Relaxed surfaces of Nb11Tc7O52 (P3)

Miller indices refer to the conventional cell with roughly a = 5.4 Å, c = 40.6 Å. A slab's termination, or an adsorbate's site, needn't be the most stable one. Unless it was free, the lattice is the bulk crystal's, which may come from another functional.

A (0001) slab (11 Nb, 52 O and 7 Tc atoms), relaxed in r2SCAN with the first 58 atoms held:
70
Lattice="5.4322 0 0 -2.7161 4.7044 0 0 0 55.6796" pbc="T T F"
O -0.411 1.595 12.034
O 1.54 3.551 12.034
O -1.129 4.263 12.034
Nb 0 3.136 13.331
O 3.131 0 14.331
O 1.151 1.993 14.331
O -1.566 2.712 14.331
Nb 2.716 1.568 15.336
O 1.583 0.448 16.627
O 4.253 1.147 16.627
O 2.312 3.109 16.627
Nb 0 0 17.401
O 0.285 1.63 18.938
O -1.447 3.643 18.938
O 1.162 4.136 18.938
Tc 0 3.136 19.73
O -1.174 2.146 21.083
O 1.445 2.614 21.083
O -0.27 4.648 21.083
Nb 2.716 1.568 21.853
O 3.917 0.569 23.476
O 1.25 1.028 23.476
O 2.981 3.108 23.476
Tc 0 0 24.057
O 0 3.136 25.466
O 0 0 25.742
Tc 0 3.136 27.153
O 2.984 0.028 27.732
O 1.248 2.106 27.732
O 3.916 2.571 27.732
Nb 2.716 1.568 29.362
O 1.446 0.519 30.127
O 4.26 0.993 30.127
O 2.442 3.193 30.127
Tc 0 0 31.485
O 0.287 1.506 32.274
O -1.555 3.702 32.274
O 1.268 4.2 32.274
Nb 0 3.136 33.817
O 2.311 0.028 34.586
O 4.253 1.987 34.586
O 1.585 2.689 34.586
Nb 2.716 1.568 35.884
O 3.866 0.423 36.883
O 1.15 1.144 36.883
O 3.132 3.137 36.883
Nb 0 0 37.887
O -0.404 1.541 39.179
O 1.583 3.584 39.179
O -1.179 4.284 39.179
Nb 0 3.136 39.953
O 3.002 0.062 41.489
O 1.269 2.074 41.489
O 3.878 2.569 41.489
Tc 2.716 1.568 42.282
O 1.543 0.576 43.634
O 4.162 1.048 43.634
O 2.444 3.08 43.634
O 2.716 1.568 7.432
Tc 2.716 1.568 9.104
O 3.892 0.434 9.662
O 1.146 1.117 9.662
O 3.11 3.154 9.662
Nb 0 0 11.267
Nb 0 0 44.404
O 0.338 1.543 46.02
O -1.549 3.64 46.02
O 1.211 4.226 46.02
Tc 0 3.136 46.586
O 0 3.136 48.258

A (0001) slab (11 Nb, 52 O and 7 Tc atoms), relaxed in r2SCAN with the first 58 atoms held:
70
Lattice="5.4322 0 0 -2.7161 4.7044 0 0 0 55.7257" pbc="T T F"
O 1.446 0.519 12.051
O 4.26 0.993 12.051
O 2.442 3.193 12.051
Tc 0 0 13.409
O 0.287 1.506 14.197
O -1.555 3.702 14.197
O 1.268 4.2 14.197
Nb 0 3.136 15.74
O 2.311 0.028 16.51
O 4.253 1.987 16.51
O 1.585 2.689 16.51
Nb 2.716 1.568 17.808
O 3.866 0.423 18.807
O 1.15 1.144 18.807
O 3.132 3.137 18.807
Nb 0 0 19.811
O -0.404 1.541 21.103
O 1.583 3.584 21.103
O -1.179 4.284 21.103
Nb 0 3.136 21.877
O 3.002 0.062 23.413
O 1.269 2.074 23.413
O 3.878 2.569 23.413
Tc 2.716 1.568 24.206
O 1.543 0.576 25.558
O 4.162 1.048 25.558
O 2.444 3.08 25.558
Nb 0 0 26.328
O 0.272 1.54 27.95
O -1.518 3.699 27.95
O 1.246 4.17 27.95
Tc 0 3.136 28.53
O 2.716 1.568 29.984
O 0 3.136 30.213
Tc 2.716 1.568 31.67
O 3.928 0.489 32.242
O 1.176 1.058 32.242
O 3.045 3.157 32.242
Nb 0 0 33.864
O -0.411 1.595 34.629
O 1.54 3.551 34.629
O -1.129 4.263 34.629
Nb 0 3.136 35.925
O 3.131 0 36.925
O 1.151 1.993 36.925
O -1.566 2.712 36.925
Nb 2.716 1.568 37.93
O 1.583 0.448 39.221
O 4.253 1.147 39.221
O 2.312 3.109 39.221
Nb 0 0 39.996
O 0.285 1.63 41.532
O -1.447 3.643 41.532
O 1.162 4.136 41.532
Tc 0 3.136 42.324
O -1.174 2.146 43.677
O 1.445 2.614 43.677
O -0.27 4.648 43.677
O 0 3.136 7.429
Tc 0 3.136 9.101
O 3.058 0.025 9.666
O 1.209 2.044 9.666
O 3.882 2.636 9.666
Nb 2.716 1.568 11.282
Nb 2.716 1.568 44.447
O 3.882 0.502 46.063
O 1.21 1.091 46.063
O 3.057 3.111 46.063
Tc 0 0 46.628
O 0 0 48.3
